Relaxed structures from a DFT study of rutile TiO2 with 2 Al for Ti and 1 O vacancy in 8 formula units; lowest arrangement found, (101) film at +2% biaxial strain

They can include metastable forms, forms that only their symmetry keeps from distorting, and reference structures, such as a clean host or a free molecule. Many lattices were held, and may come from another functional. Learned potentials proposed many of the starting structures, and made any amorphous part.

A crystal, started in the rutile structure (2 Al, 15 O and 6 Ti atoms), relaxed in PBEsol while clamped as a (101) film:
23
Lattice="4.6803 4.7284 -0.0414 4.5257 -4.55 -0.0738 -4.5515 -0.134 -5.8088" pbc="T T T"
O -3.119 1.239 -5.808
Al 2.281 2.158 -4.766
O 3.735 0.89 -4.603
Al 2.325 -2.368 -4.458
O 0.969 -0.952 -4.456
O 1.053 3.628 -4.532
O -0.817 0.796 -4.441
O 1.386 -3.278 -3.107
O 3.237 -1.432 -3.113
Ti 4.538 -0.11 -3.111
Ti 0.389 0.25 -3.076
O 1.677 1.568 -3.123
O 3.726 -3.73 -1.712
Ti 2.151 -2.492 -1.683
O 0.908 -0.926 -1.649
O 5.518 -0.912 -1.637
O 3.709 0.901 -1.634
Ti 2.258 2.18 -1.311
O 6.005 1.431 -0.286
O 3.173 -1.437 -0.088
Ti 4.459 -0.128 -0.112
O 3.253 3.192 -0.091
Ti 4.594 4.574 -0.131

A crystal, started in the rutile structure (2 Al, 15 O and 6 Ti atoms), relaxed in r2SCAN+rVV10 while clamped as a (101) film:
23
Lattice="4.6559 4.7038 -0.0382 4.5177 -4.5452 -0.073 -4.5337 -0.122 -5.8244" pbc="T T T"
O -3.107 1.247 -5.826
Al 2.275 2.15 -4.773
O 3.721 0.889 -4.608
Al 2.318 -2.367 -4.467
O 0.963 -0.96 -4.466
O -0.825 0.793 -4.451
O 1.054 3.615 -4.539
O 1.386 -3.272 -3.118
O 3.226 -1.437 -3.122
Ti 4.533 -0.108 -3.124
Ti 0.379 0.243 -3.087
O 1.666 1.559 -3.135
O 3.713 -3.732 -1.712
Ti 2.151 -2.485 -1.685
O 0.899 -0.93 -1.652
O 5.508 -0.916 -1.64
O 3.696 0.898 -1.636
Ti 2.253 2.175 -1.318
O 5.981 1.414 -0.271
O 3.163 -1.442 -0.095
Ti 4.453 -0.132 -0.113
O 3.236 3.174 -0.073
Ti 4.576 4.552 -0.126

A crystal, started in the rutile structure (2 Al, 15 O and 6 Ti atoms), relaxed in LDA while clamped as a (101) film:
23
Lattice="4.6211 4.671 -0.0434 4.4855 -4.517 -0.0726 -4.4908 -0.1141 -5.7687" pbc="T T T"
O -3.087 1.233 -5.765
Al 2.266 2.14 -4.733
O 3.7 0.882 -4.57
O 1.051 3.596 -4.498
Al 2.309 -2.35 -4.424
O 0.967 -0.947 -4.424
O -0.809 0.794 -4.413
O 1.372 -3.256 -3.084
O 3.209 -1.425 -3.083
Ti 4.515 -0.098 -3.098
Ti 0.383 0.245 -3.057
O 1.66 1.554 -3.102
O 3.69 -3.705 -1.701
Ti 2.149 -2.458 -1.667
O 0.898 -0.922 -1.635
O 5.469 -0.914 -1.624
O 3.669 0.891 -1.625
Ti 2.231 2.153 -1.304
O 5.928 1.394 -0.284
O 3.14 -1.435 -0.107
Ti 4.429 -0.123 -0.122
O 3.213 3.151 -0.082
Ti 4.544 4.524 -0.137
